Relaxed structures from a DFT study of interstitial O near the interface of amorphous HfO2 on amorphous In3GaZn2O8

They can include metastable forms and reference structures, such as a clean host or a free molecule. Learned potentials proposed many of the starting structures, and made any amorphous part.

A periodic cell (Ga10Hf40In30O161Zn20, charge +1, net moment 1 μB), relaxed in HSE06:
261
Lattice="11 0 0 0 11 0 0 0 26.6804" pbc="T T T"
O 4.351 5.779 0.333
In 1.725 9.242 0.281
O 5.054 0.032 0.545
O 3.487 8.285 0.722
Ga 0.834 4.078 0.76
O 10.509 5.391 0.919
In 9.645 1.826 0.962
Zn 5.061 1.892 1.121
O 0.418 7.78 1.125
O 7.035 5.31 1.425
Zn 6.907 7.395 1.425
O 7.433 9.671 1.469
O 8.862 7.357 1.565
In 9.611 9.4 1.796
O 0.598 2.592 1.914
O 0.695 10.214 1.903
In 1.895 0.945 1.95
O 1.943 5.067 1.973
In 4.85 9.522 1.97
In 3.661 6.527 2.111
Zn 7.212 0.418 2.291
O 3.554 2.158 2.438
Zn 5.942 4.14 2.449
In 8.898 5.275 2.351
Ga 0.737 6.459 2.412
O 9.23 0.414 2.483
O 6.443 2.29 2.517
O 9.17 3.214 2.771
O 5.382 7.63 2.758
O 3.108 10.409 2.926
Zn 3.023 3.822 3.282
O 2.12 7.362 3.274
O 4.604 5.042 3.447
O 5.768 10.712 3.549
O 10.491 5.975 3.66
In 1.521 9.253 3.696
Zn 4.21 0.851 3.841
O 10.245 9.103 3.885
Zn 7.765 2.442 3.97
In 10.995 3.362 3.998
O 7.887 5.64 4.235
O 0.646 1.289 4.298
In 9.926 0.125 4.516
In 5.753 6.593 4.66
In 9.219 7.396 4.665
O 1.839 3.99 4.764
O 7.263 8.107 4.88
O 7.997 0.688 4.951
In 6.619 9.948 5.323
O 3.449 1.323 5.493
O 9.789 3.685 5.634
O 7.053 3.107 5.677
O 3.813 6.912 5.672
O 1.828 9.304 5.743
Ga 8.077 4.666 5.845
In 1.509 1.129 6.235
In 2.581 5.274 6.212
O 6.302 5.524 6.345
O 4.722 9.713 6.322
O 10.637 0.024 6.518
O 9.883 7.92 6.547
Ga 3.332 8.474 6.507
Zn 5.487 3.609 6.848
Ga 4.234 0.41 6.894
In 7.599 1.441 6.952
Zn 0.298 9.164 6.968
O 7.41 10.377 7.209
O 5.537 1.583 7.387
O 8.795 5.311 7.447
O 3.814 4.26 7.479
O 1.004 5.515 7.483
In 10.559 3.974 7.642
O 2.717 0.295 7.906
O 0.83 2.249 7.906
Ga 9.134 7.042 7.932
O 9.061 2.315 8.067
Zn 6.363 6.063 8.161
O 2.805 8.11 8.241
In 10.29 0.58 8.538
O 7.527 7.558 8.743
O 6.318 4.098 8.794
O 0.456 9.766 8.861
Zn 1.459 6.728 8.97
In 6.997 9.646 9.073
Zn 2.147 1.92 9.31
O 10.381 7.025 9.289
Zn 5.385 1.321 9.39
In 4.3 4.472 9.513
In 2.594 9.781 9.509
O 4.994 10.388 9.58
O 7.249 1.296 9.709
In 7.997 3.377 9.733
O 9.005 10.042 9.719
O 10.01 4.256 9.768
O 5.28 6.426 9.832
O 3.969 2.468 9.881
O 2.67 5.665 10.229
Ga 10.481 8.802 10.251
O 10.399 1.194 10.492
O 2.312 0.45 10.725
O 1.292 8.018 10.695
Ga 9.787 5.924 10.78
In 7.011 7.072 10.991
In 3.799 7.176 11.121
In 8.476 0.576 11.185
O 1.643 2.971 11.181
O 8.003 5.274 11.174
O 6.632 9.095 11.175
O 9.149 7.681 11.345
In 10.598 3.048 11.484
O 3.533 9.133 11.528
Ga 5.123 10.127 11.538
Zn 0.737 0.391 11.794
O 8.514 2.7 11.765
In 3.521 1.918 11.912
O 4.03 4.053 12.117
In 2.031 4.803 12.067
O 10.805 9.7 12.069
O 5.369 0.885 12.234
O 10.875 5.231 12.151
O 5.422 6.73 12.554
In 1.338 8.326 12.755
Zn 8.035 4.209 12.897
O 8.087 10.804 13.038
O 10.858 1.578 13.105
O 2.619 6.599 13.147
In 9.143 8.844 13.106
Ga 4.997 5.063 13.26
O 2.557 1.011 13.583
O 5.15 9.841 13.648
O 6.4 4.067 13.837
O 10.705 7.495 13.818
O 1.267 4.005 13.96
Zn 5.871 8.058 13.973
O 7.74 7.809 14.119
Hf 6.264 0.436 14.214
Zn 9.421 1.06 14.287
Hf 10.954 5.617 14.35
Zn 3.33 10.362 14.344
O 9.209 4.571 14.405
Hf 1.173 2.161 14.63
O 2.228 8.747 14.658
O 4.308 5.271 14.987
O 10.408 10.322 14.996
O 5.173 1.936 15.127
Hf 3.154 6.963 15.283
O 7.942 0.599 15.385
O 0.542 10.793 15.422
O 10.396 2.358 15.597
Zn 8.267 6.737 15.572
O 4.899 7.942 15.675
Hf 5.801 3.91 15.813
O 1.48 5.958 15.796
O 2.398 2.331 16.231
O 9.997 5.946 16.232
O 5.76 10.714 16.15
O 3.04 10.722 16.3
Hf 9.273 3.856 16.429
O 6.926 5.484 16.389
O 7.471 2.87 16.456
Hf 4.323 1.181 16.863
Hf 1.538 9.516 16.914
O 7.669 7.947 17.075
Hf 5.825 8.918 17.198
Hf 7.81 0.955 17.337
O 4.57 3.389 17.345
O 2.563 7.81 17.293
O 10.843 8.246 17.44
O 0.17 4.092 17.551
Hf 0.614 6.317 17.638
O 9.498 10.706 17.682
Hf 2.078 3.291 17.92
O 9.275 2.104 18.237
O 8.69 4.687 18.195
O 5.953 1.273 18.306
Hf 7.118 6.028 18.355
Hf 9.061 8.826 18.358
O 5.363 7.395 18.466
O 4.508 9.885 18.532
O 7.234 10.043 18.503
O 1.336 10.601 18.56
O 3.378 1.841 18.694
O 2.175 5.179 18.693
O 0.922 2.115 19.11
Hf 10.505 0.575 19.26
O 6.009 4.777 19.272
Hf 10.081 3.687 19.437
Hf 5.259 2.984 19.465
O 10.717 5.873 19.51
O 8.386 7.204 19.507
Hf 3.718 8.136 19.495
O 1.592 7.744 19.81
O 10.045 9.505 20.008
Hf 5.917 10.697 20.034
Hf 2.525 0.678 20.148
O 6.855 2.433 20.506
Hf 1.567 5.789 20.645
O 4.546 1.031 20.745
O 9.851 1.954 20.701
O 8.729 4.506 20.712
O 3.684 6.494 20.657
O 2.759 9.738 20.813
O 5.095 9.018 20.93
O 0.653 0.202 21.032
O 0.514 3.991 21.027
O 4.341 3.682 21.168
Hf 9.326 6.343 21.155
Hf 0.739 9.084 21.219
O 7.347 10.622 21.371
O 2.321 1.941 21.745
O 0.135 6.983 21.878
Hf 7.516 3.485 21.999
Hf 0.331 2.158 22.103
O 8.07 7.605 22.107
Hf 4.42 5.487 22.275
O 6.439 5.206 22.392
O 2.279 5.641 22.542
Hf 3.917 9.158 22.649
Hf 4.181 2.152 22.683
Hf 8.237 9.52 22.67
O 10.25 9.395 22.808
O 1.984 8.566 22.853
O 4.23 0.052 23.146
O 8.884 5.353 23.068
O 6.223 2.359 23.256
O 8.928 2.615 23.273
O 4.809 7.377 23.281
O 0.614 0.686 23.732
O 4.054 4.04 23.658
O 0.449 3.26 23.828
Hf 7.291 6.583 23.811
Hf 1.368 6.864 23.839
O 8.639 10.91 24.246
O 7.305 8.643 24.264
O 3.229 1.833 24.587
Hf 9.735 4.219 24.562
Hf 7.562 1.696 24.676
Hf 10.534 10.25 24.702
O 10.954 5.912 24.918
O 3.774 9.213 24.861
O 6.157 0.199 24.953
O 5.775 5.807 25.002
O 2.831 6.306 25.049
Hf 4.146 0.13 25.295
Hf 1.184 1.904 25.275
O 0.608 8.508 25.253
O 8.045 3.51 25.471
O 8.444 6.237 25.476
Hf 3.855 4.338 25.625
Hf 4.511 7.394 25.604
Hf 7.317 9.894 26.079
O 10.862 0.574 26.201
O 10.601 3.123 26.21
O 9.316 9.153 26.218
O 2.168 3.516 26.293
Zn 6.769 4.679 26.308
O 5.275 3.194 26.418
Hf 10.045 7.114 26.372
O 2.388 0.295 26.519
O 7.973 0.966 26.627
O 6.065 8.305 26.552

A periodic cell (Ga10Hf40In30O161Zn20), relaxed in HSE06:
261
Lattice="11 0 0 0 11 0 0 0 26.6804" pbc="T T T"
O 4.341 5.781 0.331
In 1.718 9.242 0.27
O 5.041 0.036 0.539
O 3.477 8.286 0.723
Ga 0.829 4.078 0.756
O 10.508 5.396 0.922
In 9.638 1.826 0.956
Zn 5.06 1.894 1.116
O 0.406 7.786 1.123
O 7.031 5.309 1.426
Zn 6.9 7.395 1.42
O 7.427 9.673 1.468
O 8.854 7.357 1.564
In 9.606 9.4 1.793
In 1.897 0.946 1.936
O 0.597 2.592 1.913
O 0.693 10.217 1.898
O 1.939 5.067 1.971
In 4.85 9.522 1.96
In 3.658 6.529 2.11
Zn 7.211 0.422 2.288
O 3.554 2.16 2.438
Zn 5.938 4.141 2.449
In 8.895 5.278 2.353
Ga 0.731 6.461 2.405
O 9.23 0.416 2.481
O 6.444 2.294 2.514
O 9.171 3.217 2.771
O 5.379 7.631 2.758
O 3.107 10.412 2.92
Zn 3.022 3.824 3.281
O 2.114 7.364 3.267
O 4.603 5.044 3.447
O 5.765 10.715 3.543
O 10.488 5.982 3.659
In 1.518 9.257 3.688
Zn 4.204 0.847 3.844
O 10.242 9.106 3.881
Zn 7.765 2.449 3.972
In 0 3.36 4.002
O 7.887 5.64 4.238
O 0.649 1.29 4.304
In 9.929 0.126 4.519
In 5.757 6.593 4.665
In 9.222 7.399 4.671
O 1.844 3.999 4.765
O 7.998 0.691 4.944
O 7.266 8.111 4.869
In 6.619 9.951 5.318
O 3.453 1.327 5.498
O 9.796 3.689 5.636
O 7.06 3.111 5.681
O 3.816 6.916 5.662
O 1.828 9.31 5.732
Ga 8.085 4.669 5.852
In 1.513 1.121 6.246
In 2.593 5.272 6.224
O 4.722 9.72 6.307
O 6.314 5.534 6.356
O 10.635 0.024 6.521
O 9.893 7.923 6.549
Ga 3.335 8.48 6.498
Ga 4.24 0.414 6.902
Zn 5.502 3.611 6.869
In 7.61 1.436 6.952
Zn 0.309 9.166 6.977
O 7.418 10.372 7.201
O 5.551 1.582 7.387
O 8.81 5.317 7.446
O 3.833 4.275 7.494
O 1.01 5.519 7.483
In 10.569 3.974 7.655
O 2.722 0.287 7.904
O 0.842 2.25 7.91
Ga 9.147 7.046 7.94
O 9.072 2.311 8.061
Zn 6.379 6.064 8.18
O 2.809 8.116 8.225
In 10.293 0.574 8.555
O 7.542 7.563 8.744
O 6.338 4.089 8.799
O 0.469 9.767 8.861
Zn 1.474 6.731 8.975
In 7.018 9.658 9.081
Zn 2.142 1.926 9.336
O 10.392 7.023 9.297
Zn 5.416 1.314 9.398
In 4.322 4.476 9.541
In 2.613 9.776 9.519
O 5.006 10.387 9.571
O 7.284 1.258 9.706
In 8.016 3.361 9.74
O 9.027 10.039 9.723
O 10.02 4.244 9.771
O 5.301 6.425 9.849
O 3.992 2.462 9.868
O 2.681 5.67 10.22
Ga 10.494 8.801 10.262
O 10.415 1.193 10.503
O 2.335 0.449 10.729
O 1.324 8.027 10.68
Ga 9.789 5.915 10.783
In 7.033 7.082 11.018
In 3.814 7.169 11.148
In 8.501 0.565 11.226
O 1.653 2.969 11.165
O 8.009 5.27 11.176
O 6.652 9.103 11.167
O 9.168 7.677 11.364
In 10.607 3.035 11.527
O 3.565 9.137 11.526
Ga 5.151 10.13 11.545
Zn 0.764 0.388 11.803
O 8.516 2.695 11.752
In 3.587 1.937 11.899
O 4.067 4.089 12.07
In 2.039 4.799 12.058
O 10.874 5.213 12.142
O 10.832 9.69 12.058
O 5.446 0.887 12.213
O 5.45 6.754 12.57
In 1.36 8.324 12.747
Zn 8.031 4.186 12.902
O 10.866 1.529 13.126
O 2.647 6.59 13.115
O 8.139 10.755 13.063
In 9.205 8.83 13.156
Ga 4.99 5.092 13.268
O 2.687 1.086 13.565
O 5.188 9.862 13.668
O 6.387 4.072 13.824
O 10.743 7.459 13.808
O 1.269 3.992 13.921
Zn 5.897 8.072 14.002
O 7.767 7.797 14.138
Hf 6.323 0.437 14.22
Hf 10.957 5.576 14.347
O 9.213 4.527 14.402
Zn 3.339 10.397 14.366
Zn 9.632 0.816 14.485
Hf 1.22 2.125 14.623
O 2.27 8.742 14.605
O 4.3 5.281 14.989
O 5.196 1.922 15.127
O 0.928 0.001 15.224
Hf 3.132 6.989 15.311
O 10.731 10.188 15.275
O 8.001 0.569 15.392
O 10.452 2.355 15.624
Zn 8.267 6.728 15.604
O 4.893 7.952 15.682
Hf 5.792 3.903 15.802
O 1.475 5.911 15.786
O 2.45 2.348 16.225
O 9.993 5.93 16.221
O 5.853 10.745 16.194
O 3.146 10.647 16.341
O 7.464 2.855 16.442
Hf 9.281 3.82 16.424
O 6.899 5.482 16.39
Hf 1.328 9.629 16.699
Hf 4.313 1.168 16.857
O 7.623 7.938 17.097
O 2.415 7.84 17.212
Hf 5.788 8.929 17.217
Hf 7.764 0.936 17.327
O 4.599 3.415 17.363
O 10.754 8.232 17.462
O 0.158 4.1 17.565
Hf 0.623 6.374 17.618
O 9.422 10.697 17.715
Hf 2.053 3.308 17.905
O 9.266 2.108 18.214
O 8.661 4.681 18.188
O 5.928 1.274 18.328
Hf 7.084 6.014 18.355
Hf 9.014 8.811 18.387
O 5.291 7.387 18.455
O 7.189 10.02 18.548
O 1.246 10.646 18.455
O 4.49 9.896 18.565
O 3.36 1.861 18.68
O 2.174 5.186 18.701
O 0.909 2.138 19.121
Hf 10.48 0.577 19.227
O 5.996 4.788 19.33
Hf 10.063 3.692 19.423
Hf 5.231 2.99 19.453
O 10.699 5.877 19.506
O 8.338 7.183 19.523
Hf 3.657 8.16 19.467
O 1.548 7.741 19.795
O 10.004 9.493 20.034
Hf 5.888 10.707 20.047
Hf 2.486 0.684 20.103
O 6.82 2.42 20.515
Hf 1.543 5.79 20.633
O 4.503 1.044 20.739
O 9.826 1.96 20.691
O 8.711 4.5 20.716
O 3.648 6.534 20.669
O 2.715 9.744 20.782
O 5.059 9.021 20.935
O 0.626 0.201 21.002
O 0.487 4 21.035
Hf 9.31 6.337 21.146
O 4.303 3.689 21.162
Hf 0.707 9.085 21.206
O 7.304 10.628 21.409
O 2.294 1.932 21.727
O 0.114 6.984 21.884
Hf 7.489 3.482 21.988
Hf 0.308 2.159 22.078
O 8.056 7.603 22.112
Hf 4.399 5.49 22.253
O 6.417 5.206 22.396
O 2.259 5.636 22.539
Hf 3.895 9.154 22.634
Hf 4.151 2.152 22.663
Hf 8.221 9.516 22.672
O 1.963 8.567 22.843
O 10.236 9.399 22.814
O 4.209 0.049 23.139
O 8.867 5.355 23.072
O 6.195 2.36 23.26
O 8.898 2.614 23.271
O 4.79 7.379 23.288
O 4.036 4.046 23.65
O 0.597 0.684 23.724
O 0.423 3.255 23.819
Hf 7.277 6.58 23.806
Hf 1.351 6.864 23.824
O 7.293 8.64 24.271
O 8.622 10.909 24.254
O 3.207 1.832 24.573
Hf 9.718 4.218 24.554
Hf 7.541 1.699 24.669
Hf 10.521 10.252 24.696
O 6.142 0.195 24.949
O 10.94 5.912 24.914
O 3.753 9.215 24.863
O 5.764 5.809 25.006
O 2.814 6.31 25.05
Hf 4.132 0.133 25.282
Hf 1.168 1.909 25.26
O 0.594 8.508 25.251
O 8.034 3.507 25.475
O 8.43 6.239 25.48
Hf 3.845 4.344 25.614
Hf 4.496 7.397 25.595
Hf 7.307 9.896 26.075
O 10.851 0.581 26.196
O 10.591 3.13 26.21
O 9.307 9.155 26.22
O 2.158 3.518 26.284
Zn 6.758 4.681 26.307
O 5.263 3.195 26.41
Hf 10.036 7.115 26.366
O 2.377 0.297 26.513
O 7.957 0.969 26.628
O 6.048 8.312 26.557

A periodic cell (Ga10Hf40In30O161Zn20), relaxed in HSE06:
261
Lattice="11 0 0 0 11 0 0 0 26.6804" pbc="T T T"
O 4.341 5.781 0.331
In 1.718 9.241 0.27
O 5.042 0.036 0.539
O 3.477 8.286 0.723
Ga 0.829 4.077 0.756
O 10.508 5.396 0.922
In 9.637 1.826 0.956
Zn 5.061 1.893 1.116
O 0.406 7.785 1.123
O 7.031 5.309 1.426
Zn 6.9 7.395 1.421
O 7.427 9.673 1.468
O 8.854 7.357 1.564
In 9.606 9.4 1.793
In 1.897 0.946 1.935
O 0.597 2.592 1.913
O 0.693 10.217 1.897
O 1.939 5.067 1.971
In 4.85 9.522 1.96
In 3.658 6.529 2.111
Zn 7.212 0.421 2.289
O 3.554 2.159 2.437
Zn 5.938 4.141 2.449
In 8.895 5.278 2.354
Ga 0.731 6.461 2.406
O 9.23 0.416 2.481
O 6.444 2.294 2.514
O 9.171 3.217 2.772
O 5.378 7.631 2.758
O 3.108 10.412 2.92
Zn 3.022 3.823 3.281
O 2.114 7.364 3.267
O 4.603 5.043 3.447
O 5.765 10.714 3.543
O 10.488 5.983 3.659
In 1.518 9.257 3.688
Zn 4.204 0.847 3.844
O 10.242 9.106 3.881
Zn 7.766 2.449 3.972
In 0 3.36 4.002
O 7.887 5.64 4.239
O 0.649 1.29 4.304
In 9.929 0.126 4.52
In 5.757 6.593 4.665
In 9.222 7.399 4.671
O 1.844 3.999 4.764
O 7.998 0.691 4.944
O 7.266 8.111 4.869
In 6.619 9.951 5.319
O 3.453 1.327 5.498
O 9.797 3.689 5.636
O 7.061 3.11 5.681
O 3.816 6.916 5.662
O 1.828 9.31 5.732
Ga 8.085 4.668 5.852
In 1.513 1.12 6.247
In 2.593 5.271 6.224
O 4.722 9.72 6.307
O 6.314 5.533 6.356
O 10.635 0.024 6.522
O 9.893 7.923 6.549
Ga 3.335 8.479 6.498
Ga 4.241 0.413 6.902
Zn 5.502 3.611 6.869
In 7.61 1.436 6.952
Zn 0.309 9.166 6.977
O 7.418 10.371 7.201
O 5.551 1.582 7.386
O 8.81 5.316 7.446
O 3.833 4.275 7.494
O 1.01 5.519 7.483
In 10.569 3.973 7.655
O 2.722 0.287 7.904
O 0.842 2.249 7.91
Ga 9.147 7.046 7.94
O 9.073 2.311 8.06
Zn 6.379 6.064 8.18
O 2.809 8.116 8.225
In 10.293 0.574 8.555
O 7.542 7.564 8.744
O 6.338 4.089 8.799
O 0.469 9.766 8.861
Zn 1.474 6.731 8.975
In 7.018 9.658 9.081
Zn 2.142 1.926 9.337
O 10.392 7.023 9.297
Zn 5.416 1.314 9.397
In 4.322 4.476 9.541
In 2.613 9.776 9.519
O 5.006 10.387 9.571
O 7.284 1.258 9.705
In 8.017 3.361 9.74
O 9.027 10.039 9.723
O 10.02 4.243 9.771
O 5.301 6.426 9.849
O 3.992 2.462 9.868
O 2.681 5.671 10.22
Ga 10.494 8.802 10.262
O 10.415 1.193 10.503
O 2.336 0.449 10.729
O 1.324 8.027 10.68
Ga 9.789 5.915 10.783
In 7.034 7.082 11.018
In 3.814 7.17 11.148
In 8.501 0.565 11.226
O 1.653 2.969 11.164
O 8.008 5.27 11.176
O 6.652 9.103 11.167
O 9.168 7.678 11.364
In 10.607 3.035 11.528
O 3.566 9.137 11.526
Ga 5.151 10.131 11.545
Zn 0.764 0.388 11.803
O 8.516 2.694 11.752
In 3.587 1.937 11.899
O 4.068 4.089 12.07
In 2.039 4.799 12.058
O 10.874 5.213 12.142
O 10.832 9.69 12.058
O 5.447 0.887 12.212
O 5.45 6.754 12.569
In 1.36 8.324 12.747
Zn 8.031 4.186 12.902
O 10.866 1.529 13.126
O 2.647 6.591 13.115
O 8.139 10.756 13.064
In 9.205 8.83 13.156
Ga 4.99 5.092 13.268
O 2.687 1.086 13.565
O 5.188 9.862 13.668
O 6.387 4.072 13.824
O 10.743 7.458 13.807
O 1.268 3.992 13.922
Zn 5.897 8.072 14.002
O 7.767 7.797 14.138
Hf 6.322 0.437 14.22
Hf 10.956 5.576 14.347
O 9.213 4.527 14.402
Zn 3.34 10.398 14.366
Zn 9.631 0.816 14.484
Hf 1.22 2.125 14.623
O 2.27 8.743 14.605
O 4.3 5.281 14.989
O 5.196 1.922 15.127
O 0.928 0.001 15.225
Hf 3.132 6.989 15.311
O 10.73 10.188 15.274
O 8 0.569 15.392
O 10.451 2.355 15.624
Zn 8.266 6.728 15.604
O 4.893 7.952 15.682
Hf 5.791 3.903 15.802
O 1.475 5.911 15.786
O 2.449 2.348 16.226
O 9.993 5.93 16.221
O 5.853 10.745 16.194
O 3.146 10.647 16.342
O 7.464 2.855 16.442
Hf 9.281 3.82 16.424
O 6.898 5.482 16.39
Hf 1.328 9.629 16.7
Hf 4.313 1.168 16.857
O 7.622 7.938 17.097
O 2.415 7.841 17.212
Hf 5.787 8.929 17.217
Hf 7.764 0.936 17.327
O 4.598 3.416 17.363
O 10.754 8.232 17.462
O 0.158 4.1 17.565
Hf 0.622 6.374 17.618
O 9.422 10.697 17.716
Hf 2.053 3.308 17.905
O 9.265 2.108 18.214
O 8.66 4.681 18.188
O 5.928 1.274 18.328
Hf 7.084 6.015 18.355
Hf 9.014 8.811 18.387
O 5.291 7.388 18.455
O 7.188 10.02 18.548
O 1.246 10.646 18.455
O 4.489 9.897 18.565
O 3.36 1.861 18.68
O 2.174 5.187 18.701
O 0.909 2.138 19.121
Hf 10.48 0.577 19.227
O 5.995 4.788 19.33
Hf 10.063 3.692 19.423
Hf 5.231 2.99 19.453
O 10.698 5.877 19.506
O 8.338 7.183 19.523
Hf 3.656 8.16 19.467
O 1.548 7.741 19.795
O 10.004 9.493 20.034
Hf 5.888 10.707 20.047
Hf 2.486 0.684 20.103
O 6.819 2.42 20.515
Hf 1.542 5.79 20.633
O 4.502 1.044 20.739
O 9.826 1.96 20.691
O 8.711 4.5 20.716
O 3.648 6.534 20.669
O 2.715 9.744 20.782
O 5.059 9.022 20.935
O 0.626 0.201 21.002
O 0.486 4 21.035
Hf 9.31 6.337 21.146
O 4.303 3.689 21.162
Hf 0.707 9.085 21.206
O 7.304 10.628 21.41
O 2.294 1.932 21.727
O 0.114 6.984 21.884
Hf 7.489 3.482 21.988
Hf 0.308 2.159 22.078
O 8.056 7.603 22.112
Hf 4.398 5.49 22.253
O 6.417 5.206 22.396
O 2.259 5.636 22.539
Hf 3.895 9.154 22.634
Hf 4.151 2.152 22.663
Hf 8.22 9.516 22.672
O 1.963 8.567 22.843
O 10.236 9.399 22.814
O 4.209 0.049 23.139
O 8.867 5.355 23.072
O 6.195 2.36 23.26
O 8.898 2.614 23.271
O 4.789 7.378 23.288
O 4.036 4.046 23.65
O 0.596 0.684 23.724
O 0.422 3.255 23.819
Hf 7.277 6.58 23.806
Hf 1.351 6.864 23.824
O 7.292 8.64 24.271
O 8.622 10.909 24.254
O 3.207 1.832 24.574
Hf 9.717 4.218 24.554
Hf 7.54 1.7 24.669
Hf 10.52 10.252 24.696
O 6.141 0.196 24.948
O 10.94 5.912 24.914
O 3.753 9.215 24.863
O 5.763 5.808 25.006
O 2.814 6.31 25.05
Hf 4.132 0.132 25.282
Hf 1.167 1.909 25.26
O 0.593 8.508 25.251
O 8.033 3.507 25.475
O 8.43 6.239 25.48
Hf 3.845 4.344 25.614
Hf 4.496 7.397 25.595
Hf 7.306 9.896 26.076
O 10.85 0.581 26.197
O 10.591 3.13 26.21
O 9.306 9.155 26.221
O 2.158 3.518 26.284
Zn 6.758 4.681 26.308
O 5.263 3.195 26.411
Hf 10.035 7.115 26.366
O 2.377 0.296 26.513
O 7.957 0.969 26.628
O 6.047 8.312 26.557
